Relaxed structures from a DFT study of the aqueous cleavage of the Ge-Sn bond of Ge(OH)3-SnH3 (a cluster model of GeSn) by HF; 3 further explicit waters

They can include metastable forms and fragments. Learned potentials proposed many of the starting structures.

The reactants' complex (1 F, 1 Ge, 13 H, 6 O and 1 Sn atoms, singlet), relaxed in B3LYP-D4 in a continuum of water:
22
pbc="F F F"
O -0.585 0.235 1.735
Ge -1.249 0.972 0.202
O -1.456 -0.396 -0.962
O -3.002 1.271 0.52
Sn 0.32 2.952 -0.52
F 0.88 -0.741 -2.365
O 2.108 -0.232 1.439
O -0.831 -2.825 0.236
O 1.659 -2.028 -0.519
H -1.052 -0.579 1.991
H -0.682 -0.46 -1.566
H -3.14 2.025 1.115
H 1.925 2.423 -0.279
H -0.003 3.273 -2.164
H -0.059 4.288 0.471
H -1.21 -2.014 -0.18
H 1.154 -0.043 1.617
H 2.446 0.589 1.047
H -1.208 -3.568 -0.26
H 1.266 -1.311 -1.556
H 1.904 -1.381 0.2
H 0.816 -2.448 -0.202

The products' complex (1 F, 1 Ge, 13 H, 6 O and 1 Sn atoms, singlet), relaxed in B3LYP-D4 in a continuum of water:
22
pbc="F F F"
O -2.285 0.647 1.606
Ge -2.096 -0.1 0.029
O -1.419 -1.718 -0.018
O -1.292 1.055 -1.058
Sn 1.505 -1.304 -2.498
F -3.74 -0.297 -0.562
O 0.863 2.326 0.23
O 0.825 -1.639 1.445
O 0.281 0.878 2.442
H -1.397 0.771 2.038
H -0.565 -1.752 0.506
H -0.926 0.62 -1.851
H 1.077 -2.91 -2.099
H 2.687 -1.307 -3.737
H 0.115 -0.473 -3.068
H 0.683 3.277 0.291
H 0.587 1.245 3.285
H 2.12 -0.5 -1.12
H 0.113 1.957 -0.287
H 1.56 -1.519 0.822
H 0.589 1.5 1.731
H 0.714 -0.757 1.873

An intermediate (1 F, 1 Ge, 13 H, 6 O and 1 Sn atoms, singlet), relaxed in B3LYP-D4 in a continuum of water:
22
pbc="F F F"
O 0.596 0.454 1.119
Ge -0.44 1.029 -0.376
O -1.829 -0.08 0.106
O 0.788 0.155 -1.451
Sn -0.457 3.618 0.027
F -1.428 1.343 -2.054
O 2.265 -1.567 1.385
O -1.264 -2.714 -0.084
O 1.156 -2.276 -0.803
H 0.327 0.925 1.921
H -2.553 0.052 -0.527
H 0.503 0.257 -2.374
H -2.067 4.198 -0.075
H 0.189 3.993 1.571
H 0.491 4.373 -1.184
H -1.521 -1.76 0.047
H 1.649 -0.774 1.396
H 2.023 -2.102 2.157
H -1.337 -3.127 0.79
H 1.033 -1.305 -1.148
H 1.669 -2.137 0.078
H 0.206 -2.553 -0.52

An intermediate (1 F, 1 Ge, 13 H, 6 O and 1 Sn atoms, singlet), relaxed in B3LYP-D4 in a continuum of water:
22
pbc="F F F"
O 0.172 -1.634 1.705
Ge 1.518 -0.526 2.031
O 2.808 -0.479 0.846
O 0.696 0.99 2.413
Sn 1.307 0.841 -2.05
F 2.325 -1.101 3.482
O -1.846 -1.454 -2.011
O -1.963 -0.702 0.428
O -1.297 1.73 0.593
H 0.461 -2.508 1.39
H 2.475 -0.12 -0.025
H 1.313 1.714 2.618
H 0.03 2.075 -1.717
H 0.163 -0.134 -3.054
H 1.883 1.739 -3.488
H -1.189 -1.131 0.899
H -1.115 -0.95 -2.44
H -2.644 -1.219 -2.512
H -1.753 0.321 0.458
H -1.932 -1.001 -0.559
H -0.571 1.61 1.246
H -0.838 1.938 -0.25

An intermediate (1 F, 1 Ge, 13 H, 6 O and 1 Sn atoms, singlet), relaxed in B3LYP-D4 in a continuum of water:
22
pbc="F F F"
O 0.002 0.297 1.769
Ge -1.018 1.609 0.566
O -0.464 2.821 1.737
O -2.504 0.645 0.684
Sn 0.496 -3.411 0.3
F -1.799 2.785 -0.564
O 0.177 1.102 -0.745
O -0.749 -0.535 -2.394
O 2.415 0.117 -0.159
H -0.23 0.347 2.714
H -0.776 3.704 1.479
H -2.387 -0.16 1.214
H 2.001 -2.405 0.179
H -0.08 -2.761 -1.296
H -0.355 -2.049 1.162
H -0.301 -0.507 -3.255
H 2.255 -0.853 -0.03
H -0.221 0.452 -1.475
H 1.109 0.71 -0.468
H -0.501 -1.409 -1.997
H -0.079 -0.674 1.504
H 3.01 0.175 -0.924
